Relaxed crystal structures

CuMg23Mo7ReN32 (Cm), relaxed in r2SCANh:
{"group": "Im", "cell": {"a": 10.455, "b": 13.409, "c": 11.579, "beta": 90.12}, "sites": [["Cu", "2a", -0.0108, 0, 0.6003], ["Re", "2a", 0.2481, 0, 0.4138], ["Mg", "2a", -0.0008, 0, 0.0817], ["Mg", "2a", 0.501, 0, 0.0809], ["Mg", "2a", 0.5071, 0, 0.5798], ["Mo", "2a", 0.7445, 0, 0.4148], ["Mo", "2a", 0.2455, 0, 0.9147], ["Mo", "2a", 0.7449, 0, 0.9148], ["N", "2a", 0.2993, 0, 0.0678], ["N", "2a", 0.7981, 0, 0.0678], ["N", "2a", 0.3034, 0, 0.5631], ["N", "2a", 0.792, 0, 0.5669], ["N", "2a", 0.0787, 0, 0.4133], ["N", "2a", 0.5681, 0, 0.411], ["N", "2a", 0.0702, 0, 0.9149], ["N", "2a", 0.5694, 0, 0.9128], ["Mg", "4b", 0.2487, 0.124, 0.1637], ["Mg", "4b", 0.7498, 0.1244, 0.1659], ["Mg", "4b", 0.2465, 0.1226, 0.6645], ["Mg", "4b", 0.7521, 0.1238, 0.6653], ["Mg", "4b", 0.5039, 0.1271, 0.3337], ["Mg", "4b", 0.9975, 0.1264, 0.3375], ["Mg", "4b", 0.4995, 0.1265, 0.8343], ["Mg", "4b", 0.9993, 0.1245, 0.8334], ["N", "4b", 0.3004, 0.1131, 0.3398], ["N", "4b", 0.7989, 0.1158, 0.3394], ["N", "4b", 0.2985, 0.1147, 0.8378], ["N", "4b", 0.799, 0.1151, 0.8394], ["N", "4b", 0.0485, 0.1347, 0.1634], ["N", "4b", 0.5494, 0.1351, 0.1609], ["N", "4b", 0.0483, 0.1355, 0.6605], ["N", "4b", 0.55, 0.1352, 0.661], ["Mg", "4b", 0.2497, 0.2515, 0.4202], ["Mg", "4b", 0.7497, 0.2505, 0.4194], ["Mo", "4b", 0.4952, 0.2507, 0.0849], ["Mo", "4b", 0.9955, 0.2499, 0.086], ["N", "4b", 0.05, 0.2497, 0.4318], ["N", "4b", 0.5479, 0.2511, 0.4329], ["N", "4b", 0.3189, 0.2496, 0.0869], ["N", "4b", 0.8197, 0.2513, 0.0871]]}

LiMg23MnMo7N32 (Cm), relaxed in r2SCANh:
{"group": "Im", "cell": {"a": 10.429, "b": 13.382, "c": 11.545, "beta": 90.09}, "sites": [["Li", "2a", 0.9973, 0, 0.5844], ["Mn", "2a", 0.2449, 0, 0.4136], ["Mg", "2a", -0.0008, 0, 0.0811], ["Mg", "2a", 0.5007, 0, 0.0806], ["Mg", "2a", 0.5029, 0, 0.5767], ["Mo", "2a", 0.7482, 0, 0.4154], ["Mo", "2a", 0.2449, 0, 0.9132], ["Mo", "2a", 0.7451, 0, 0.9146], ["N", "2a", 0.2992, 0, 0.0665], ["N", "2a", 0.798, 0, 0.0679], ["N", "2a", 0.2969, 0, 0.5535], ["N", "2a", 0.7966, 0, 0.5667], ["N", "2a", 0.0879, 0, 0.4118], ["N", "2a", 0.572, 0, 0.4118], ["N", "2a", 0.0691, 0, 0.9133], ["N", "2a", 0.5693, 0, 0.9127], ["Mg", "4b", 0.2489, 0.1218, 0.1657], ["Mg", "4b", 0.7496, 0.1241, 0.167], ["Mg", "4b", 0.2452, 0.1229, 0.6612], ["Mg", "4b", 0.7522, 0.1233, 0.6645], ["Mg", "4b", 0.5005, 0.124, 0.3356], ["Mg", "4b", 1.0021, 0.1268, 0.3368], ["Mg", "4b", 0.4993, 0.1262, 0.8337], ["Mg", "4b", 0.9992, 0.1259, 0.8334], ["N", "4b", 0.2962, 0.1058, 0.3445], ["N", "4b", 0.8034, 0.1158, 0.3397], ["N", "4b", 0.2979, 0.1146, 0.8356], ["N", "4b", 0.7986, 0.1159, 0.8392], ["N", "4b", 0.0495, 0.1348, 0.1627], ["N", "4b", 0.5484, 0.1336, 0.1629], ["N", "4b", 0.0481, 0.1382, 0.6613], ["N", "4b", 0.549, 0.134, 0.6601], ["Mg", "4b", 0.2491, 0.2494, 0.4205], ["Mg", "4b", 0.7504, 0.2502, 0.4189], ["Mo", "4b", 0.4946, 0.2494, 0.0861], ["Mo", "4b", 0.9957, 0.2503, 0.0856], ["N", "4b", 0.0497, 0.2504, 0.4322], ["N", "4b", 0.5476, 0.2495, 0.4321], ["N", "4b", 0.3176, 0.2484, 0.0881], ["N", "4b", 0.8197, 0.2507, 0.0868]]}

LiMg2MnN4 (Pmn21), no spin, relaxed in r2SCANh:
{"group": "Pmn2_1", "cell": {"a": 6.646, "b": 5.479, "c": 5.099}, "sites": [["Li", "2a", 0, 0.1565, 0], ["Mg", "4b", 0.2471, 0.3149, 0.4967], ["Mn", "2a", 0, 0.8218, 0.4877], ["N", "2a", 0, 0.1113, 0.5931], ["N", "2a", 0, 0.82, 0.1617], ["N", "4b", 0.21, 0.6804, 0.5914]]}

Mg24OsMo7N32 (Cm), relaxed in r2SCANh:
{"group": "Im", "cell": {"a": 10.443, "b": 13.426, "c": 11.607, "beta": 89.97}, "sites": [["Os", "2a", 0.2477, 0, 0.4151], ["Mg", "2a", 0.0007, 0, 0.5802], ["Mg", "2a", -0.0004, 0, 0.0804], ["Mg", "2a", 0.5, 0, 0.0806], ["Mg", "2a", 0.5012, 0, 0.5807], ["Mo", "2a", 0.7455, 0, 0.4147], ["Mo", "2a", 0.2451, 0, 0.9143], ["Mo", "2a", 0.7452, 0, 0.9146], ["N", "2a", 0.2983, 0, 0.0668], ["N", "2a", 0.7982, 0, 0.0671], ["N", "2a", 0.2989, 0, 0.5686], ["N", "2a", 0.7987, 0, 0.5671], ["N", "2a", 0.0692, 0, 0.4128], ["N", "2a", 0.5697, 0, 0.4133], ["N", "2a", 0.0694, 0, 0.9131], ["N", "2a", 0.5694, 0, 0.9132], ["Mg", "4b", 0.2487, 0.1235, 0.1648], ["Mg", "4b", 0.7501, 0.1238, 0.1655], ["Mg", "4b", 0.2488, 0.1244, 0.6656], ["Mg", "4b", 0.7501, 0.1239, 0.6655], ["Mg", "4b", 0.5004, 0.1261, 0.3346], ["Mg", "4b", 1.0004, 0.1262, 0.3345], ["Mg", "4b", 0.4996, 0.1261, 0.8344], ["Mg", "4b", 0.9995, 0.1263, 0.8347], ["N", "4b", 0.2988, 0.1156, 0.3382], ["N", "4b", 0.7992, 0.1149, 0.3389], ["N", "4b", 0.2987, 0.115, 0.8386], ["N", "4b", 0.7987, 0.1151, 0.8389], ["N", "4b", 0.0483, 0.135, 0.1607], ["N", "4b", 0.5491, 0.1349, 0.1612], ["N", "4b", 0.0482, 0.1352, 0.6613], ["N", "4b", 0.5492, 0.1351, 0.6612], ["Mg", "4b", 0.2491, 0.2503, 0.4198], ["Mg", "4b", 0.7505, 0.25, 0.4196], ["Mo", "4b", 0.4951, 0.2497, 0.0856], ["Mo", "4b", 0.9952, 0.2501, 0.0852], ["N", "4b", 0.0478, 0.2503, 0.4329], ["N", "4b", 0.5488, 0.2499, 0.4327], ["N", "4b", 0.3193, 0.2496, 0.0871], ["N", "4b", 0.8194, 0.2501, 0.0866]]}

CuMg22InMo8N32 (Cm), relaxed in r2SCANh:
{"group": "Cm", "cell": {"a": 10.499, "b": 13.431, "c": 11.587, "beta": 90.01}, "sites": [["Cu", "2a", -0.0081, 0, 0.5861], ["In", "2a", 0.4973, 0, 0.0845], ["Mg", "2a", -0.0017, 0, 0.0813], ["Mg", "2a", 0.5054, 0, 0.5793], ["Mo", "2a", 0.2473, 0, 0.4146], ["Mo", "2a", 0.7459, 0, 0.4146], ["Mo", "2a", 0.2421, 0, 0.9133], ["Mo", "2a", 0.7458, 0, 0.9148], ["N", "2a", 0.2922, 0, 0.0705], ["N", "2a", 0.7979, 0, 0.0675], ["N", "2a", 0.3062, 0, 0.566], ["N", "2a", 0.792, 0, 0.5668], ["N", "2a", 0.0749, 0, 0.4146], ["N", "2a", 0.5703, 0, 0.4096], ["N", "2a", 0.0683, 0, 0.9136], ["N", "2a", 0.5674, 0, 0.911], ["Mg", "4b", 0.2444, 0.1252, 0.1688], ["Mg", "4b", 0.7543, 0.1249, 0.1685], ["Mg", "4b", 0.2469, 0.1213, 0.661], ["Mg", "4b", 0.752, 0.1241, 0.6637], ["Mg", "4b", 0.4991, 0.1273, 0.3383], ["Mg", "4b", 0.9996, 0.125, 0.3413], ["Mg", "4b", 0.4978, 0.1269, 0.8305], ["Mg", "4b", 0.9986, 0.1247, 0.8307], ["N", "4b", 0.3003, 0.1162, 0.3376], ["N", "4b", 0.8011, 0.116, 0.3398], ["N", "4b", 0.297, 0.1139, 0.8386], ["N", "4b", 0.7986, 0.1144, 0.8402], ["N", "4b", 0.0449, 0.135, 0.1613], ["N", "4b", 0.5532, 0.1368, 0.1633], ["N", "4b", 0.049, 0.1359, 0.6609], ["N", "4b", 0.5521, 0.1349, 0.6615], ["Mg", "4b", 0.251, 0.2498, 0.421], ["Mg", "4b", 0.2481, 0.2495, 0.9178], ["Mo", "4b", 0.4938, 0.2512, 0.0844], ["Mo", "4b", 0.4964, 0.2503, 0.5859], ["N", "4b", 0.051, 0.2498, 0.4328], ["N", "4b", 0.0467, 0.2493, 0.9324], ["N", "4b", 0.3194, 0.2485, 0.0854], ["N", "4b", 0.3208, 0.2488, 0.5884]]}

CuMg23Mo7ReN32 (P1), relaxed in r2SCANh:
{"group": "P1", "cell": {"a": 8.507, "b": 8.506, "c": 11.569, "alpha": 89.97, "beta": 89.97, "gamma": 104.09}, "sites": [["Cu", "1a", 0.4928, -0.0079, 0.9133], ["Re", "1a", 0.245, 0.2439, 0.4153], ["Mg", "1a", 0.0005, 0.0006, 0.0796], ["Mg", "1a", -0.0042, -0.0038, 0.5846], ["Mg", "1a", 0.5014, 0.5006, 0.0791], ["Mg", "1a", 0.5034, 0.5024, 0.5827], ["Mg", "1a", 0.3746, 0.1248, 0.1575], ["Mg", "1a", 0.1255, 0.3718, 0.1623], ["Mg", "1a", 0.8713, 0.6256, 0.1642], ["Mg", "1a", 0.6256, 0.8735, 0.1598], ["Mg", "1a", 0.3761, 0.1202, 0.6698], ["Mg", "1a", 0.123, 0.3738, 0.6687], ["Mg", "1a", 0.8732, 0.6248, 0.6675], ["Mg", "1a", 0.6231, 0.8746, 0.6683], ["Mg", "1a", 0.6286, 0.3759, 0.3332], ["Mg", "1a", 0.3782, 0.6294, 0.3328], ["Mg", "1a", 0.1243, 0.8703, 0.3319], ["Mg", "1a", 0.8688, 0.123, 0.3322], ["Mg", "1a", 0.6267, 0.3687, 0.838], ["Mg", "1a", 0.3764, 0.6285, 0.8358], ["Mg", "1a", 0.1278, 0.8758, 0.8357], ["Mg", "1a", 0.8685, 0.1258, 0.838], ["Mg", "1a", 0.4994, -0.0041, 0.4191], ["Mg", "1a", -0.0031, 0.5, 0.4196], ["Mg", "1a", 0.0054, 0.5058, 0.9209], ["Mo", "1a", 0.7434, 0.7439, 0.415], ["Mo", "1a", 0.2465, 0.2462, 0.9141], ["Mo", "1a", 0.7461, 0.7461, 0.9139], ["Mo", "1a", 0.7472, 0.2465, 0.0854], ["Mo", "1a", 0.2457, 0.7457, 0.0862], ["Mo", "1a", 0.7449, 0.2443, 0.5847], ["Mo", "1a", 0.2441, 0.7441, 0.5843], ["N", "1a", 0.3004, 0.301, 0.0678], ["N", "1a", 0.801, 0.7998, 0.0673], ["N", "1a", 0.298, 0.2959, 0.5644], ["N", "1a", 0.7961, 0.7975, 0.5677], ["N", "1a", 0.0722, 0.0725, 0.4145], ["N", "1a", 0.5683, 0.5674, 0.4144], ["N", "1a", 0.0694, 0.0715, 0.9119], ["N", "1a", 0.5713, 0.5688, 0.9116], ["N", "1a", 0.4092, 0.1852, 0.3404], ["N", "1a", 0.1874, 0.4098, 0.342], ["N", "1a", 0.913, 0.6839, 0.3397], ["N", "1a", 0.6821, 0.9117, 0.338], ["N", "1a", 0.4131, 0.1849, 0.8389], ["N", "1a", 0.1866, 0.4169, 0.838], ["N", "1a", 0.9169, 0.6862, 0.8378], ["N", "1a", 0.6847, 0.9128, 0.8388], ["N", "1a", 0.185, 0.9175, 0.162], ["N", "1a", 0.917, 0.1842, 0.163], ["N", "1a", 0.683, 0.415, 0.1623], ["N", "1a", 0.4161, 0.6833, 0.1612], ["N", "1a", 0.1836, 0.9135, 0.6593], ["N", "1a", 0.9133, 0.1832, 0.6609], ["N", "1a", 0.6836, 0.4118, 0.6611], ["N", "1a", 0.4126, 0.6835, 0.6595], ["N", "1a", 0.297, 0.7978, 0.4307], ["N", "1a", 0.7991, 0.2976, 0.4312], ["N", "1a", 0.2914, 0.7916, 0.9339], ["N", "1a", 0.8063, 0.3057, 0.934], ["N", "1a", 0.5744, 0.0731, 0.0859], ["N", "1a", 0.0696, 0.5699, 0.0914], ["N", "1a", 0.569, 0.0692, 0.5846], ["N", "1a", 0.0689, 0.568, 0.5857]]}

AgMg23Mo7ReN32 (P1), relaxed in r2SCANh:
{"group": "P1", "cell": {"a": 8.547, "b": 8.547, "c": 11.574, "alpha": 89.99, "beta": 90.01, "gamma": 104.08}, "sites": [["Ag", "1a", 0.4932, -0.0064, 0.9102], ["Re", "1a", 0.2443, 0.2443, 0.4156], ["Mg", "1a", 0.0001, 0.001, 0.0792], ["Mg", "1a", -0.0048, -0.0037, 0.5848], ["Mg", "1a", 0.5016, 0.5006, 0.0788], ["Mg", "1a", 0.5033, 0.5017, 0.5829], ["Mg", "1a", 0.3713, 0.1239, 0.1593], ["Mg", "1a", 0.1276, 0.3706, 0.1638], ["Mg", "1a", 0.8703, 0.6279, 0.1657], ["Mg", "1a", 0.6249, 0.8708, 0.1616], ["Mg", "1a", 0.3742, 0.1205, 0.6666], ["Mg", "1a", 0.1221, 0.3748, 0.6678], ["Mg", "1a", 0.8742, 0.6241, 0.6665], ["Mg", "1a", 0.6235, 0.873, 0.6653], ["Mg", "1a", 0.6275, 0.3759, 0.3335], ["Mg", "1a", 0.3784, 0.6292, 0.3337], ["Mg", "1a", 0.1241, 0.8705, 0.3328], ["Mg", "1a", 0.8685, 0.1222, 0.3325], ["Mg", "1a", 0.6301, 0.3747, 0.8371], ["Mg", "1a", 0.3709, 0.6223, 0.8352], ["Mg", "1a", 0.1214, 0.8706, 0.835], ["Mg", "1a", 0.8742, 0.1295, 0.8371], ["Mg", "1a", 0.5002, -0.0034, 0.4184], ["Mg", "1a", -0.004, 0.4991, 0.4186], ["Mg", "1a", 0.0037, 0.5045, 0.9246], ["Mo", "1a", 0.7438, 0.7433, 0.4154], ["Mo", "1a", 0.2445, 0.2485, 0.9131], ["Mo", "1a", 0.7481, 0.7445, 0.9131], ["Mo", "1a", 0.7488, 0.2486, 0.0894], ["Mo", "1a", 0.2408, 0.741, 0.0882], ["Mo", "1a", 0.7451, 0.2445, 0.5841], ["Mo", "1a", 0.2443, 0.7443, 0.5842], ["N", "1a", 0.3015, 0.3013, 0.0674], ["N", "1a", 0.8011, 0.8011, 0.0669], ["N", "1a", 0.2973, 0.2972, 0.5643], ["N", "1a", 0.7976, 0.7971, 0.5676], ["N", "1a", 0.0725, 0.0732, 0.4147], ["N", "1a", 0.5688, 0.5677, 0.4147], ["N", "1a", 0.0724, 0.0702, 0.9113], ["N", "1a", 0.5697, 0.572, 0.9111], ["N", "1a", 0.4083, 0.1861, 0.3413], ["N", "1a", 0.1879, 0.4101, 0.3428], ["N", "1a", 0.9135, 0.6848, 0.3408], ["N", "1a", 0.6831, 0.9109, 0.3392], ["N", "1a", 0.4105, 0.2049, 0.8302], ["N", "1a", 0.1783, 0.4153, 0.8388], ["N", "1a", 0.9149, 0.6783, 0.8386], ["N", "1a", 0.704, 0.9107, 0.8306], ["N", "1a", 0.1834, 0.9155, 0.1618], ["N", "1a", 0.9199, 0.1861, 0.1639], ["N", "1a", 0.6852, 0.4185, 0.1631], ["N", "1a", 0.4142, 0.6822, 0.1611], ["N", "1a", 0.183, 0.9127, 0.6596], ["N", "1a", 0.9142, 0.1852, 0.6592], ["N", "1a", 0.6858, 0.4128, 0.6593], ["N", "1a", 0.412, 0.6829, 0.6598], ["N", "1a", 0.2982, 0.799, 0.431], ["N", "1a", 0.7984, 0.2971, 0.4305], ["N", "1a", 0.2739, 0.7744, 0.934], ["N", "1a", 0.8027, 0.3024, 0.9357], ["N", "1a", 0.5779, 0.0773, 0.101], ["N", "1a", 0.0661, 0.5664, 0.0967], ["N", "1a", 0.5693, 0.0696, 0.5846], ["N", "1a", 0.0702, 0.5692, 0.5844]]}

Mg24IrMo6ReN32 (Cm), relaxed in r2SCANh:
{"group": "Cm", "cell": {"a": 10.416, "b": 13.458, "c": 11.624, "beta": 89.9}, "sites": [["Re", "2a", 0.2445, 0, 0.4157], ["Ir", "2a", 0.7593, 0, 0.9161], ["Mg", "2a", -0.0033, 0, 0.5851], ["Mg", "2a", 0.5071, 0, 0.0745], ["Mg", "2a", 0.0014, 0, 0.0804], ["Mg", "2a", 0.5029, 0, 0.5823], ["Mo", "2a", 0.7435, 0, 0.4147], ["Mo", "2a", 0.2475, 0, 0.9139], ["N", "2a", 0.3006, 0, 0.0667], ["N", "2a", 0.8014, 0, 0.0746], ["N", "2a", 0.2965, 0, 0.5641], ["N", "2a", 0.7961, 0, 0.5666], ["N", "2a", 0.0717, 0, 0.4145], ["N", "2a", 0.567, 0, 0.414], ["N", "2a", 0.0707, 0, 0.912], ["N", "2a", 0.5706, 0, 0.9095], ["Mg", "4b", 0.252, 0.1233, 0.1621], ["Mg", "4b", 0.7473, 0.1228, 0.1641], ["Mg", "4b", 0.251, 0.1267, 0.6687], ["Mg", "4b", 0.747, 0.124, 0.6668], ["Mg", "4b", 0.5034, 0.1263, 0.3338], ["Mg", "4b", 0.9969, 0.1271, 0.3325], ["Mg", "4b", 0.5078, 0.1256, 0.8364], ["Mg", "4b", 0.997, 0.1262, 0.8349], ["N", "4b", 0.2978, 0.1114, 0.3418], ["N", "4b", 0.7972, 0.1148, 0.3392], ["N", "4b", 0.3019, 0.1148, 0.8389], ["N", "4b", 0.7973, 0.1209, 0.8351], ["N", "4b", 0.052, 0.1344, 0.1632], ["N", "4b", 0.5464, 0.1352, 0.1622], ["N", "4b", 0.0502, 0.135, 0.6597], ["N", "4b", 0.5455, 0.1361, 0.6577], ["Mg", "4b", 0.2482, 0.2517, 0.4199], ["Mg", "4b", 0.2508, 0.25, 0.9203], ["Mo", "4b", 0.4958, 0.2511, 0.0869], ["Mo", "4b", 0.4942, 0.251, 0.5837], ["N", "4b", 0.0474, 0.2491, 0.4303], ["N", "4b", 0.0481, 0.248, 0.9354], ["N", "4b", 0.3194, 0.2509, 0.089], ["N", "4b", 0.3179, 0.2509, 0.5849]]}

Mg23SnMo8N32 (Cm), relaxed in r2SCANh:
{"group": "Im", "cell": {"a": 10.472, "b": 13.608, "c": 11.562, "beta": 89.75}, "sites": [["Sn", "2a", 0.9984, 0, 0.6025], ["Mo", "2a", 0.2451, 0, 0.4169], ["Mg", "2a", 0.0011, 0, 0.0811], ["Mg", "2a", 0.4963, 0, 0.0766], ["Mg", "2a", 0.5018, 0, 0.5805], ["Mo", "2a", 0.7401, 0, 0.4116], ["Mo", "2a", 0.2449, 0, 0.9145], ["Mo", "2a", 0.747, 0, 0.9127], ["N", "2a", 0.295, 0, 0.0679], ["N", "2a", 0.8001, 0, 0.0656], ["N", "2a", 0.2972, 0, 0.5692], ["N", "2a", 0.7842, 0, 0.5677], ["N", "2a", 0.0645, 0, 0.4229], ["N", "2a", 0.5653, 0, 0.4098], ["N", "2a", 0.0697, 0, 0.912], ["N", "2a", 0.5717, 0, 0.9103], ["Mg", "4b", 0.249, 0.1236, 0.1655], ["Mg", "4b", 0.748, 0.1219, 0.1641], ["Mg", "4b", 0.258, 0.1277, 0.6665], ["Mg", "4b", 0.7438, 0.1265, 0.6657], ["Mg", "4b", 0.4986, 0.1263, 0.3335], ["Mg", "4b", 0.9984, 0.127, 0.3371], ["Mg", "4b", 0.5, 0.1254, 0.8346], ["Mg", "4b", 1.0012, 0.1271, 0.8349], ["N", "4b", 0.2963, 0.1137, 0.3413], ["N", "4b", 0.7965, 0.1147, 0.3393], ["N", "4b", 0.3001, 0.1145, 0.8409], ["N", "4b", 0.8004, 0.1145, 0.8374], ["N", "4b", 0.0488, 0.1346, 0.1621], ["N", "4b", 0.5465, 0.1267, 0.159], ["N", "4b", 0.0631, 0.1578, 0.6669], ["N", "4b", 0.5441, 0.1356, 0.6601], ["Mg", "4b", 0.25, 0.2512, 0.4183], ["Mg", "4b", 0.7504, 0.2503, 0.4202], ["Mo", "4b", 0.4961, 0.241, 0.0843], ["Mo", "4b", 0.9955, 0.2483, 0.0854], ["N", "4b", 0.0499, 0.2521, 0.4302], ["N", "4b", 0.5488, 0.2496, 0.4324], ["N", "4b", 0.319, 0.2499, 0.0893], ["N", "4b", 0.821, 0.2464, 0.0854]]}
